Relaxed point defects in NiWPd (Pmmn)

Each is one defect in a periodic cell, named by the atoms that it adds and removes. Nearby atoms may have rearranged, and its site needn't be the most stable one. Unless it was free, the lattice is the bulk crystal's, which may come from another functional.

One Ni vacancy (Ni15Pd16W16), relaxed in r2SCAN:
47
Lattice="5.4007 7.5544 0 5.4007 -7.5544 0 -5.4007 0 -7.9669" pbc="T T T"
Ni -2.025 -2.833 -7.373
Ni 0.675 -2.84 -7.371
Ni 3.375 -2.833 -7.373
Ni -2.042 0.944 -7.382
Ni 0.675 0.944 -7.36
Ni 3.392 0.944 -7.382
Ni 0.675 4.728 -7.371
W -0.674 -4.733 -6.136
W 2.024 -4.733 -6.136
W -3.376 -0.933 -6.136
W -0.668 -0.946 -6.115
W 2.018 -0.946 -6.115
W 4.727 -0.933 -6.136
W -0.668 2.835 -6.115
W 2.018 2.835 -6.115
Pd 6.076 0.944 -4.789
Pd 0.675 -2.843 -4.735
Pd 3.375 -2.833 -4.741
Pd -2.028 0.944 -4.745
Pd 0.675 0.944 -4.705
Pd 3.378 0.944 -4.745
Pd 0.675 4.732 -4.735
Pd 3.375 4.721 -4.741
Pd 2.025 -4.729 -3.238
Pd 4.727 -4.729 -3.226
Pd -0.674 -0.937 -3.226
Pd 2.024 -0.937 -3.226
Pd 4.726 -0.936 -3.238
Pd 7.426 -0.936 -3.238
Pd 2.024 2.825 -3.226
Pd 4.726 2.825 -3.238
W 3.375 -2.833 -1.854
W 6.076 -2.834 -1.851
W 3.375 4.721 -1.854
W 6.076 4.722 -1.851
W 3.357 0.944 -1.846
W 6.076 0.944 -1.839
W 8.794 0.944 -1.846
W 0.675 0.944 -1.721
Ni 4.73 -4.723 -0.585
Ni 2.021 -0.943 -0.585
Ni 4.724 -0.945 -0.593
Ni 7.428 -0.945 -0.593
Ni 2.021 2.832 -0.585
Ni 4.724 2.833 -0.593
Ni 7.428 2.833 -0.593
Ni 4.73 6.611 -0.585
